Relaxed structures from a DFT study of Ca on Sn's site in Zn2SnO4 (P4122)

They can include metastable forms and reference structures, such as a clean host or a free molecule. Learned potentials proposed many of the starting structures, and made any amorphous part.

A periodic cell (CaO160Sn39Zn80), relaxed in r2SCAN:
280
Lattice="6.133 12.266 -8.6148 6.133 12.266 8.6148 12.266 -6.133 -8.6148" pbc="T T T"
O 18.381 7.712 -15.177
Zn 17.072 6.14 -15.093
O 16.834 3.209 -13.017
O 16.855 6.072 -12.991
O 16.805 9.327 -12.985
Sn 15.345 4.705 -12.934
O 13.841 6.072 -12.873
Zn 18.387 10.894 -12.903
O 13.831 9.332 -12.832
O 19.959 9.34 -12.822
Zn 16.839 7.673 -11.834
O 15.197 4.558 -10.864
Zn 13.64 -0.01 -10.77
Sn 13.708 3.059 -10.783
O 12.332 4.557 -10.835
Zn 13.64 6.125 -10.771
Sn 13.697 9.187 -10.763
Sn 19.825 9.195 -10.761
O 12.304 10.68 -10.806
O 15.168 10.692 -10.836
O 18.449 10.696 -10.809
Zn 19.772 12.261 -10.761
O 12.329 1.564 -10.725
O 15.202 1.581 -10.69
O 12.32 7.691 -10.716
O 15.188 7.702 -10.681
O 18.451 7.692 -10.705
O 18.458 13.831 -10.71
O 21.33 13.841 -10.687
Zn 10.663 10.499 -9.795
Zn 10.718 4.537 -9.704
Zn 16.831 4.577 -9.691
Zn 16.828 10.693 -9.694
O 13.595 -3.067 -8.767
Zn 12.181 -4.51 -8.68
O 13.829 0.079 -8.676
O 13.843 2.935 -8.709
O 13.83 6.186 -8.669
O 7.715 8.969 -8.708
O 13.837 9.065 -8.692
O 8.441 11.863 -8.665
O 19.971 12.326 -8.666
O 13.757 12.376 -8.654
O 19.983 15.187 -8.697
O 10.707 0.051 -8.56
Zn 12.265 1.381 -8.619
Sn 15.332 1.446 -8.617
O 10.715 6.136 -8.552
O 16.826 6.19 -8.56
Sn 9.208 7.493 -8.615
Zn 12.266 7.486 -8.607
Zn 18.397 7.506 -8.608
Sn 15.327 7.564 -8.611
O 9.96 11.865 -8.56
O 16.819 12.312 -8.569
Zn 18.404 13.633 -8.613
Sn 15.339 13.691 -8.632
Sn 21.475 13.7 -8.622
O 10.693 2.908 -8.529
O 10.696 8.969 -8.519
O 16.812 9.054 -8.532
Zn 12.347 13.878 -8.545
O 16.835 15.177 -8.539
Zn 13.781 -1.527 -7.537
Zn 7.693 4.539 -7.537
Zn 13.825 4.568 -7.538
Zn 13.779 10.729 -7.536
Zn 19.953 10.703 -7.544
Zn 19.965 16.823 -7.535
Zn 7.738 10.495 -7.434
O 15.464 13.838 -6.561
O 21.61 13.846 -6.554
O 9.355 -4.57 -6.534
Zn 10.876 -0.006 -6.454
O 9.34 1.561 -6.545
O 12.207 1.554 -6.511
O 15.468 1.583 -6.543
Sn 10.836 3.053 -6.458
Zn 17.024 6.126 -6.461
O 6.083 7.7 -6.518
O 9.34 7.672 -6.539
O 12.213 7.686 -6.502
O 15.469 7.698 -6.544
O 18.333 7.697 -6.517
Sn 4.702 9.195 -6.471
Sn 16.956 9.193 -6.464
O 12.12 10.749 -6.461
Zn 17.002 12.26 -6.468
O 12.188 13.776 -6.519
O 18.337 13.82 -6.52
Sn 16.968 15.323 -6.468
Zn 17.02 18.381 -6.464
Sn 10.828 -3.066 -6.431
O 9.323 -1.586 -6.358
O 12.187 -1.559 -6.372
O 9.339 4.533 -6.376
O 15.472 4.549 -6.373
O 12.214 4.551 -6.4
Zn 10.894 6.113 -6.449
Sn 10.83 9.171 -6.441
O 6.095 10.687 -6.425
O 15.444 10.677 -6.387
O 18.32 10.702 -6.43
Zn 10.723 12.287 -6.417
O 9.415 13.848 -6.366
Sn 10.843 15.332 -6.402
O 15.475 16.81 -6.38
O 18.346 16.82 -6.413
O 21.627 16.831 -6.391
O 9.322 10.596 -6.267
O 12.226 16.839 -6.34
Zn 7.691 1.541 -5.393
Zn 13.827 1.551 -5.386
Zn 7.696 7.672 -5.378
Zn 13.832 7.679 -5.382
Zn 7.732 13.809 -5.361
Zn 13.825 13.802 -5.393
Zn 19.962 13.822 -5.399
Zn 19.963 19.95 -5.388
O 4.561 3.209 -4.405
O 10.692 3.189 -4.388
O 16.837 3.213 -4.381
O 4.57 6.079 -4.375
O 10.706 6.053 -4.355
O 16.838 6.065 -4.357
O 10.72 9.306 -4.359
O 16.806 9.321 -4.397
O 16.816 12.207 -4.38
O 16.828 15.458 -4.399
O 10.681 18.346 -4.357
O 16.839 18.317 -4.368
Zn 6.121 -1.393 -4.314
Sn 9.181 -1.433 -4.291
O 10.682 -0.065 -4.346
Sn 9.204 4.682 -4.31
Zn 12.276 4.741 -4.304
Sn 15.338 4.693 -4.305
Zn 6.131 4.756 -4.319
O 7.706 6.058 -4.256
O 19.948 9.373 -4.283
Sn 15.33 10.822 -4.311
Zn 6.147 10.873 -4.301
Zn 12.263 10.889 -4.321
Zn 18.4 10.909 -4.344
O 10.7 12.173 -4.299
O 13.827 12.192 -4.261
O 19.976 12.218 -4.262
O 10.707 15.503 -4.334
Sn 15.334 16.945 -4.31
Sn 9.185 16.965 -4.301
Zn 12.259 17.037 -4.276
Zn 18.41 17.01 -4.317
O 7.673 -0.063 -4.235
O 13.822 -0.056 -4.242
O 7.711 3.185 -4.233
O 13.854 3.199 -4.218
O 13.84 6.066 -4.248
O 7.709 9.308 -4.196
O 13.831 9.334 -4.232
Sn 9.215 10.793 -4.233
O 7.706 12.176 -4.229
O 13.853 15.445 -4.226
O 19.991 15.472 -4.239
O 13.846 18.331 -4.245
Zn 4.524 1.546 -3.25
Zn 10.707 1.55 -3.222
Zn 4.577 7.693 -3.241
Zn 10.71 7.661 -3.214
Zn 16.845 7.675 -3.229
Zn 10.701 13.824 -3.226
Zn 16.844 13.818 -3.238
Zn 16.841 19.933 -3.246
Zn 10.706 19.958 -3.237
O 18.429 10.709 -2.277
O 2.844 1.587 -2.243
Sn 7.558 3.059 -2.173
O 9.066 4.537 -2.245
O 2.934 4.558 -2.243
O 6.202 4.568 -2.234
O 12.337 4.561 -2.204
O 15.219 4.551 -2.229
Zn 7.514 6.123 -2.155
Zn 13.663 6.121 -2.154
Sn 13.696 9.189 -2.156
Sn 19.815 9.203 -2.212
O 6.185 10.687 -2.197
O 9.054 10.657 -2.184
O 12.329 10.687 -2.199
O 15.188 10.679 -2.244
Zn 13.636 12.253 -2.157
Sn 13.703 15.314 -2.159
O 9.05 16.823 -2.226
O 12.336 16.825 -2.195
O 15.202 16.796 -2.241
Zn 13.649 18.385 -2.156
Sn 13.708 21.44 -2.171
Zn 7.452 0.003 -2.134
O 9.039 1.56 -2.08
Sn 13.708 3.061 -2.15
O 18.473 7.646 -2.095
O 6.181 7.679 -2.092
O 9.053 7.689 -2.065
O 12.338 7.675 -2.097
O 15.202 7.707 -2.062
Sn 7.547 9.178 -2.133
Zn 7.498 12.256 -2.143
O 9.052 13.838 -2.067
O 12.326 13.821 -2.099
O 15.199 13.825 -2.073
O 15.204 19.943 -2.074
O 12.323 19.958 -2.111
O 6.14 1.571 -2.046
Zn 4.606 4.599 -1.074
Zn 10.708 4.559 -1.085
Zn 16.886 4.605 -1.08
Zn 10.726 10.694 -1.059
Zn 16.846 10.728 -1.102
Zn 10.705 16.838 -1.084
O 7.774 2.969 -0.095
O 7.693 6.181 -0.052
O 13.855 6.17 -0.052
O 7.705 9.036 -0.071
O 13.832 9.041 -0.083
O 7.697 12.321 -0.051
O 13.836 12.31 -0.056
O 7.707 15.186 -0.078
O 13.849 15.171 -0.087
O 13.831 18.409 -0.06
Ca 3.061 1.697 0.003
O 10.704 6.172 0.049
O 16.91 6.25 0.04
Zn 6.13 7.503 0.01
Sn 9.2 7.544 0.001
Zn 12.273 7.483 -0.009
Sn 15.326 7.56 0.013
Zn 12.271 13.634 -0.004
Sn 9.2 13.693 -0.002
Sn 15.336 13.682 -0.003
O 10.708 18.46 0.047
Zn 12.28 19.757 -0.006
O 4.561 6.205 0.062
O 10.696 9.032 0.072
O 4.554 9.067 0.086
O 16.752 9.11 0.102
O 10.703 12.321 0.052
O 10.688 15.19 0.076
O 10.697 21.339 0.073
O 4.798 3.059 0.154
Zn 7.677 4.591 1.104
Zn 7.678 10.696 1.062
Zn 13.827 10.693 1.068
O 6.066 7.684 2.103
O 9.348 7.689 2.066
O 12.221 7.673 2.089
Sn 10.853 9.175 2.134
Zn 10.897 12.259 2.144
O 9.344 13.838 2.065
O 12.21 13.828 2.092
Sn 10.833 15.33 2.145
Zn 10.893 18.397 2.146
O 3.188 4.552 2.243
Zn 4.742 6.117 2.154
Sn 4.705 9.195 2.157
O 6.072 10.695 2.201
O 9.348 10.658 2.187
O 12.211 10.686 2.196
O 9.342 16.825 2.224
O 12.209 16.828 2.201
Zn 7.691 7.668 3.217
Zn 7.696 13.823 3.22
O 10.691 9.309 4.196
Sn 9.186 10.796 4.235
O 10.694 12.178 4.231
Zn 6.138 10.893 4.324
O 7.701 12.177 4.301
Sn 9.204 16.969 4.299
O 7.681 9.311 4.363
O 9.079 10.601 6.269
Zn 7.676 12.287 6.419
O 6.282 10.752 6.464

A periodic cell (CaO160Sn39Zn80, charge -1, atomic moments summing to 0.9 μB), relaxed in r2SCAN:
280
Lattice="6.133 12.266 -8.6148 6.133 12.266 8.6148 12.266 -6.133 -8.6148" pbc="T T T"
Zn 17.04 6.14 -15.079
O 18.356 7.699 -15.104
O 16.811 3.203 -13
O 16.828 6.075 -12.971
O 16.821 9.34 -13
Sn 15.329 4.703 -12.923
O 13.829 6.077 -12.869
Zn 18.402 10.893 -12.918
O 13.852 9.332 -12.845
O 19.971 9.351 -12.826
Zn 16.848 7.696 -11.85
O 15.188 4.56 -10.852
O 15.194 10.686 -10.856
Zn 13.643 -0.01 -10.763
Sn 13.698 3.064 -10.773
O 12.325 4.566 -10.823
Zn 13.642 6.131 -10.768
Sn 13.704 9.194 -10.774
Sn 19.833 9.205 -10.765
O 12.332 10.686 -10.85
O 18.458 10.706 -10.815
Zn 19.78 12.271 -10.768
O 12.324 1.568 -10.715
O 15.194 1.584 -10.686
O 12.327 7.695 -10.717
O 15.196 7.709 -10.685
O 18.458 7.703 -10.708
O 18.462 13.84 -10.715
O 21.333 13.854 -10.685
Zn 10.707 4.571 -9.696
Zn 16.833 4.582 -9.696
Zn 10.746 10.695 -9.672
Zn 16.834 10.715 -9.698
O 13.677 -3.135 -8.727
O 13.829 0.073 -8.667
O 13.843 2.933 -8.701
O 13.83 6.197 -8.667
O 7.71 9.031 -8.698
O 13.839 9.07 -8.7
O 7.495 12.19 -8.746
O 13.84 12.34 -8.682
O 19.972 12.334 -8.668
O 19.979 15.197 -8.699
Zn 12.3 -4.721 -8.617
O 10.703 0.055 -8.56
Zn 12.267 1.375 -8.615
Sn 15.332 1.435 -8.617
O 10.704 6.18 -8.557
O 16.828 6.197 -8.56
Zn 12.264 7.512 -8.612
Zn 18.398 7.513 -8.61
Sn 9.202 7.55 -8.615
Sn 15.328 7.574 -8.614
O 16.835 12.332 -8.568
Zn 18.403 13.644 -8.616
Zn 12.236 13.671 -8.608
Sn 15.335 13.707 -8.622
Sn 21.474 13.709 -8.618
O 10.69 2.926 -8.531
O 10.694 9.031 -8.528
O 16.817 9.066 -8.535
O 10.903 12.187 -8.476
O 16.828 15.198 -8.538
Zn 13.812 -1.576 -7.56
Zn 7.657 10.695 -7.556
Zn 7.686 4.566 -7.542
Zn 13.82 4.573 -7.544
Zn 13.791 10.736 -7.54
Zn 19.956 10.714 -7.536
Zn 19.958 16.841 -7.541
O 9.345 -4.553 -6.538
Sn 10.848 -3.065 -6.455
Zn 10.892 0 -6.459
O 9.341 1.576 -6.546
O 12.207 1.571 -6.512
O 15.469 1.584 -6.546
Sn 10.833 3.068 -6.462
Zn 10.89 6.134 -6.457
Zn 17.022 6.139 -6.461
O 6.071 7.698 -6.514
O 9.34 7.698 -6.543
O 12.202 7.704 -6.509
O 15.467 7.715 -6.547
O 18.337 7.708 -6.512
Sn 4.696 9.199 -6.457
Sn 10.821 9.205 -6.461
Sn 16.959 9.209 -6.466
Zn 10.867 12.293 -6.451
Zn 17.016 12.273 -6.464
O 12.245 13.835 -6.481
O 15.484 13.846 -6.549
O 18.343 13.839 -6.519
O 21.605 13.848 -6.549
Sn 10.842 15.321 -6.462
Sn 16.967 15.336 -6.466
Zn 17.019 18.397 -6.462
O 9.34 -1.58 -6.377
O 12.204 -1.554 -6.388
O 9.336 4.552 -6.379
O 12.207 4.568 -6.407
O 15.466 4.556 -6.381
O 6.067 10.691 -6.378
O 9.311 10.669 -6.378
O 12.2 10.701 -6.367
O 15.456 10.693 -6.381
O 18.33 10.712 -6.42
O 9.432 13.816 -6.356
O 12.217 16.849 -6.369
O 15.469 16.821 -6.379
O 18.341 16.837 -6.41
O 21.6 16.822 -6.376
Zn 7.691 1.553 -5.391
Zn 13.828 1.553 -5.389
Zn 7.693 7.687 -5.39
Zn 13.823 7.693 -5.387
Zn 7.74 13.83 -5.377
Zn 13.84 13.821 -5.378
Zn 19.96 13.824 -5.39
Zn 19.963 19.954 -5.393
O 10.7 -0.056 -4.356
O 4.558 3.215 -4.4
O 10.69 3.209 -4.392
O 16.822 3.21 -4.396
O 4.565 6.079 -4.368
O 10.697 6.07 -4.359
O 16.823 6.076 -4.375
O 10.674 9.329 -4.388
O 16.805 9.339 -4.403
O 16.83 12.213 -4.37
O 10.716 15.511 -4.361
O 16.827 15.475 -4.393
O 16.832 18.338 -4.362
O 10.692 18.356 -4.358
Zn 6.136 -1.378 -4.315
Sn 9.202 -1.432 -4.31
O 7.702 -0.061 -4.258
Sn 9.194 4.696 -4.309
Sn 15.331 4.703 -4.31
Zn 6.127 4.759 -4.31
Zn 12.265 4.757 -4.306
O 7.699 6.073 -4.258
O 13.829 6.076 -4.255
Sn 9.19 10.829 -4.309
Sn 15.334 10.834 -4.306
Zn 6.128 10.891 -4.298
Zn 12.271 10.882 -4.294
Zn 18.402 10.895 -4.315
O 10.712 12.183 -4.337
O 19.972 12.223 -4.255
Sn 9.201 16.968 -4.31
Zn 12.259 17.028 -4.298
Sn 15.331 16.965 -4.308
Zn 18.398 17.023 -4.309
O 13.834 -0.051 -4.246
O 7.712 3.199 -4.232
O 13.845 3.207 -4.224
O 7.706 9.329 -4.219
O 13.84 9.336 -4.22
O 19.946 9.379 -4.249
O 7.692 12.201 -4.235
O 13.841 12.206 -4.238
O 13.86 15.467 -4.213
O 19.973 15.475 -4.227
O 13.836 18.343 -4.246
Zn 10.71 13.838 -3.252
Zn 4.523 1.558 -3.239
Zn 10.71 1.563 -3.233
Zn 4.573 7.687 -3.229
Zn 10.707 7.69 -3.232
Zn 16.832 7.694 -3.242
Zn 16.846 13.826 -3.238
Zn 10.716 19.967 -3.235
Zn 16.845 19.959 -3.236
O 2.834 1.553 -2.255
Zn 7.494 -0.001 -2.151
Sn 7.55 3.06 -2.162
Sn 13.705 3.073 -2.154
O 2.935 4.559 -2.234
O 6.196 4.573 -2.225
O 9.057 4.55 -2.241
O 12.329 4.572 -2.207
O 15.204 4.56 -2.237
Zn 7.507 6.128 -2.154
Zn 13.648 6.137 -2.153
Sn 7.562 9.196 -2.153
O 6.189 10.698 -2.201
O 9.058 10.682 -2.234
O 12.328 10.697 -2.199
O 15.199 10.682 -2.232
O 18.449 10.717 -2.244
Zn 7.51 12.268 -2.152
Zn 13.647 12.267 -2.152
Sn 13.701 15.331 -2.151
O 9.057 16.833 -2.232
O 12.334 16.838 -2.195
O 15.198 16.82 -2.235
Zn 13.646 18.403 -2.155
Sn 13.712 21.471 -2.151
O 6.175 1.558 -2.124
O 9.059 1.581 -2.08
O 6.19 7.697 -2.097
O 9.058 7.705 -2.069
O 12.323 7.7 -2.1
O 15.185 7.707 -2.069
O 18.421 7.705 -2.129
Sn 13.703 9.198 -2.149
Sn 19.825 9.191 -2.148
O 9.063 13.849 -2.068
O 12.325 13.832 -2.099
O 15.201 13.844 -2.069
O 12.331 19.973 -2.101
O 15.2 19.967 -2.071
Zn 10.701 4.578 -1.088
Zn 16.874 4.603 -1.074
Zn 10.702 10.711 -1.082
Zn 16.867 10.698 -1.079
Zn 10.704 16.847 -1.085
Zn 4.593 4.552 -1.048
O 7.727 2.931 -0.094
O 7.698 6.187 -0.051
O 13.831 6.194 -0.051
O 7.708 9.056 -0.083
O 13.838 9.057 -0.078
O 7.698 12.326 -0.053
O 13.833 12.323 -0.053
O 7.709 15.198 -0.08
O 13.847 15.187 -0.082
O 13.833 18.447 -0.054
Ca 3.062 1.378 0
Zn 6.132 7.506 0.003
Zn 12.264 7.509 -0.002
Sn 9.197 7.56 0
Sn 15.334 7.569 0.004
Zn 12.265 13.642 -0.002
Sn 9.197 13.702 0.002
Sn 15.336 13.693 -0.002
O 10.703 18.464 0.05
Zn 12.271 19.776 0
O 4.723 2.992 0.116
O 4.569 6.204 0.054
O 10.7 6.19 0.051
O 16.828 6.206 0.067
O 4.551 9.069 0.08
O 10.684 9.059 0.08
O 16.804 9.065 0.094
O 10.696 12.325 0.055
O 10.686 15.197 0.083
O 10.694 21.34 0.084
Zn 7.667 4.564 1.08
Zn 7.688 10.705 1.073
Zn 13.828 10.705 1.075
Zn 4.752 6.123 2.15
O 6.071 7.702 2.101
O 9.34 7.706 2.067
O 12.206 7.696 2.097
Sn 4.696 9.2 2.149
Sn 10.833 9.199 2.15
O 9.332 13.847 2.073
O 12.205 13.833 2.094
O 3.199 4.557 2.239
O 6.07 10.7 2.201
O 9.334 10.681 2.234
O 12.208 10.697 2.2
Zn 10.886 12.266 2.153
Sn 10.828 15.335 2.153
O 9.338 16.831 2.234
O 12.206 16.833 2.203
Zn 10.886 18.398 2.152
Zn 7.692 7.684 3.226
Zn 7.686 13.84 3.259
O 10.691 9.33 4.216
O 10.704 12.197 4.236
Sn 9.204 10.829 4.31
Zn 6.128 10.884 4.297
O 7.685 12.184 4.341
Sn 9.196 16.967 4.314
O 7.723 9.327 4.39
O 6.198 10.698 6.368
O 9.088 10.672 6.38
Zn 7.528 12.294 6.458

A periodic cell (CaO160Sn39Zn80, charge +1, atomic moments summing to 0.9 μB), relaxed in r2SCAN:
280
Lattice="6.133 12.266 -8.6148 6.133 12.266 8.6148 12.266 -6.133 -8.6148" pbc="T T T"
O 18.39 7.716 -15.178
Zn 17.069 6.151 -15.086
O 16.833 3.216 -13.014
O 16.854 6.079 -12.993
O 16.806 9.334 -12.983
Sn 15.342 4.713 -12.932
O 13.839 6.08 -12.87
Zn 18.388 10.899 -12.903
O 13.832 9.342 -12.835
O 19.97 9.334 -12.828
Zn 16.842 7.681 -11.836
O 15.197 4.562 -10.865
Zn 13.639 0 -10.774
Sn 13.709 3.065 -10.784
O 12.332 4.563 -10.837
Zn 13.638 6.13 -10.773
Sn 13.71 9.189 -10.769
Sn 19.825 9.197 -10.762
O 12.311 10.684 -10.813
O 15.169 10.699 -10.838
O 18.452 10.699 -10.816
Zn 19.774 12.264 -10.763
O 12.328 1.571 -10.725
O 15.2 1.582 -10.694
O 12.313 7.707 -10.715
O 15.19 7.704 -10.682
O 18.453 7.694 -10.708
O 18.46 13.834 -10.711
O 21.333 13.843 -10.689
Zn 10.681 10.334 -9.893
Zn 10.721 4.533 -9.705
Zn 16.83 4.581 -9.693
Zn 16.832 10.703 -9.701
O 13.599 -3.074 -8.764
Zn 12.159 -4.491 -8.686
O 13.829 0.08 -8.682
O 13.845 2.938 -8.711
O 13.832 6.189 -8.672
O 7.719 8.961 -8.707
O 13.833 9.071 -8.696
O 19.973 12.327 -8.669
O 13.755 12.389 -8.657
O 19.986 15.19 -8.697
O 10.709 0.056 -8.557
Zn 12.265 1.388 -8.621
Sn 15.332 1.445 -8.622
O 16.826 6.194 -8.563
Sn 9.207 7.471 -8.614
Zn 12.272 7.479 -8.608
Zn 18.393 7.513 -8.612
Sn 15.328 7.568 -8.609
O 8.517 11.796 -8.59
O 9.882 11.797 -8.631
O 16.821 12.315 -8.57
Zn 18.407 13.634 -8.613
Sn 15.348 13.698 -8.636
Sn 21.475 13.703 -8.625
O 10.694 2.91 -8.53
O 10.72 6.133 -8.546
O 10.69 8.962 -8.518
O 16.808 9.063 -8.538
Zn 12.369 13.901 -8.538
O 16.84 15.182 -8.541
Zn 13.776 -1.517 -7.541
Zn 7.692 4.536 -7.531
Zn 13.825 4.568 -7.542
Zn 13.787 10.743 -7.547
Zn 19.952 10.706 -7.543
Zn 19.961 16.825 -7.537
Zn 7.722 10.334 -7.332
O 15.47 13.841 -6.564
O 21.609 13.844 -6.554
O 9.36 -4.566 -6.531
Zn 10.878 0.001 -6.454
O 9.343 1.568 -6.545
O 12.209 1.56 -6.513
O 15.468 1.58 -6.547
Sn 10.84 3.06 -6.46
Zn 17.023 6.13 -6.466
O 6.086 7.716 -6.518
O 9.329 7.698 -6.542
O 12.213 7.699 -6.505
O 15.467 7.703 -6.544
O 18.325 7.706 -6.523
Sn 4.687 9.197 -6.467
Sn 16.948 9.204 -6.471
O 12.114 10.771 -6.469
Zn 16.998 12.268 -6.468
O 12.217 13.806 -6.507
O 18.339 13.822 -6.521
Sn 16.971 15.327 -6.469
Zn 17.021 18.383 -6.467
Sn 10.831 -3.06 -6.427
O 9.325 -1.581 -6.357
O 12.19 -1.555 -6.373
O 9.342 4.543 -6.377
O 12.217 4.558 -6.399
O 15.472 4.552 -6.374
Zn 10.903 6.12 -6.44
Sn 10.836 9.18 -6.441
O 6.088 10.691 -6.416
O 15.437 10.685 -6.387
O 18.319 10.707 -6.427
O 9.452 13.805 -6.379
Sn 10.852 15.349 -6.407
O 15.477 16.814 -6.379
O 18.348 16.823 -6.413
O 21.625 16.838 -6.39
O 9.338 10.632 -6.277
Zn 10.831 12.336 -6.259
O 12.232 16.85 -6.344
Zn 7.694 1.544 -5.396
Zn 13.827 1.553 -5.388
Zn 7.69 7.66 -5.362
Zn 13.833 7.68 -5.383
Zn 7.743 13.806 -5.364
Zn 13.851 13.809 -5.376
Zn 19.96 13.823 -5.397
Zn 19.964 19.956 -5.387
O 4.554 3.205 -4.399
O 10.697 3.198 -4.39
O 16.84 3.213 -4.386
O 4.573 6.081 -4.375
O 10.706 6.061 -4.36
O 16.847 6.061 -4.358
O 10.718 9.314 -4.364
O 16.798 9.328 -4.404
O 16.812 12.211 -4.381
O 16.829 15.46 -4.4
O 10.683 18.345 -4.362
O 16.841 18.316 -4.372
Zn 6.131 -1.384 -4.33
Sn 9.186 -1.422 -4.293
O 10.686 -0.057 -4.347
Sn 9.206 4.685 -4.31
Zn 12.278 4.742 -4.303
Sn 15.338 4.696 -4.306
Zn 6.131 4.756 -4.317
O 7.706 6.056 -4.253
O 19.95 9.371 -4.276
Zn 12.272 10.845 -4.284
Sn 15.324 10.826 -4.311
Zn 6.137 10.882 -4.285
Zn 18.398 10.916 -4.345
O 13.813 12.188 -4.26
O 19.976 12.22 -4.258
O 10.705 15.497 -4.34
Sn 15.337 16.947 -4.309
Sn 9.186 16.966 -4.301
Zn 12.261 17.039 -4.276
Zn 18.414 17.01 -4.32
O 7.674 -0.055 -4.23
O 13.824 -0.056 -4.246
O 7.712 3.188 -4.236
O 13.857 3.201 -4.219
O 13.842 6.07 -4.248
O 7.711 9.314 -4.202
O 13.824 9.334 -4.228
Sn 9.211 10.793 -4.223
O 7.711 12.178 -4.231
O 10.715 12.166 -4.244
O 13.857 15.451 -4.22
O 19.993 15.476 -4.241
O 13.848 18.337 -4.24
Zn 16.814 7.685 -3.251
Zn 16.842 19.921 -3.262
Zn 4.517 1.546 -3.248
Zn 10.714 1.562 -3.23
Zn 4.578 7.696 -3.24
Zn 10.712 7.661 -3.211
Zn 10.707 13.842 -3.19
Zn 16.846 13.822 -3.239
Zn 10.704 19.958 -3.241
O 18.426 10.723 -2.275
O 2.808 1.548 -2.231
Sn 7.561 3.06 -2.178
Sn 13.71 3.064 -2.15
O 2.943 4.544 -2.242
O 9.068 4.539 -2.247
O 6.206 4.57 -2.236
O 12.339 4.564 -2.207
O 15.221 4.554 -2.231
Zn 7.522 6.125 -2.154
Zn 13.664 6.123 -2.154
Sn 19.807 9.224 -2.208
O 6.189 10.689 -2.197
O 9.053 10.657 -2.181
O 12.332 10.685 -2.183
O 15.188 10.681 -2.243
Zn 13.638 12.255 -2.152
Sn 13.708 15.323 -2.152
O 9.05 16.823 -2.229
O 12.333 16.826 -2.198
O 15.204 16.808 -2.239
Zn 13.641 18.39 -2.16
Sn 13.701 21.451 -2.169
Zn 7.452 0.013 -2.134
O 9.041 1.564 -2.083
O 6.184 7.68 -2.097
O 9.056 7.693 -2.067
O 12.337 7.679 -2.096
O 15.199 7.708 -2.058
O 18.441 7.683 -2.108
Sn 7.549 9.178 -2.132
Sn 13.702 9.188 -2.147
Zn 7.499 12.259 -2.136
O 9.051 13.841 -2.064
O 12.334 13.826 -2.089
O 15.2 13.83 -2.073
O 12.323 19.969 -2.11
O 15.212 19.97 -2.069
O 6.131 1.576 -2.043
Zn 4.617 4.608 -1.077
Zn 10.711 4.564 -1.088
Zn 16.872 4.612 -1.072
Zn 10.723 10.697 -1.052
Zn 16.841 10.734 -1.099
Zn 10.702 16.84 -1.084
O 7.782 2.978 -0.099
O 7.696 6.187 -0.054
O 13.854 6.172 -0.051
O 7.704 9.037 -0.071
O 13.831 9.042 -0.075
O 13.836 12.312 -0.053
O 7.705 15.19 -0.078
O 13.851 15.175 -0.083
O 13.824 18.405 -0.064
Ca 3.061 1.71 0.004
O 10.703 6.175 0.049
O 16.913 6.26 0.044
Zn 6.133 7.504 0.009
Sn 9.203 7.55 0.001
Zn 12.271 7.485 -0.007
Sn 15.322 7.562 0.018
O 7.695 12.326 -0.049
Zn 12.272 13.638 0.002
Sn 9.198 13.697 0.001
Sn 15.336 13.684 -0.003
O 10.706 18.46 0.049
Zn 12.272 19.751 -0.006
O 4.563 6.205 0.064
O 10.697 9.035 0.075
O 4.552 9.067 0.079
O 16.745 9.117 0.107
O 10.702 12.325 0.054
O 10.687 15.193 0.078
O 10.699 21.344 0.077
O 4.793 3.053 0.151
Zn 7.688 4.601 1.1
Zn 7.68 10.698 1.059
Zn 13.828 10.697 1.071
O 6.067 7.691 2.103
O 9.347 7.691 2.069
O 12.22 7.679 2.093
Sn 4.696 9.194 2.146
Sn 10.85 9.177 2.135
Zn 10.898 12.265 2.143
O 9.343 13.842 2.067
O 12.209 13.832 2.095
Sn 10.833 15.334 2.147
Zn 10.894 18.401 2.148
O 3.184 4.538 2.239
Zn 4.746 6.125 2.155
O 6.066 10.693 2.187
O 9.346 10.657 2.188
O 12.208 10.689 2.197
O 9.34 16.826 2.227
O 12.208 16.833 2.205
Zn 7.691 7.67 3.216
Zn 7.687 13.849 3.195
O 10.688 9.315 4.205
Sn 9.188 10.799 4.231
O 10.689 12.181 4.236
Zn 6.126 10.854 4.285
O 7.684 12.173 4.253
Sn 9.205 16.973 4.298
O 7.682 9.321 4.37
O 9.063 10.64 6.285
Zn 7.561 12.346 6.271
O 6.287 10.776 6.475
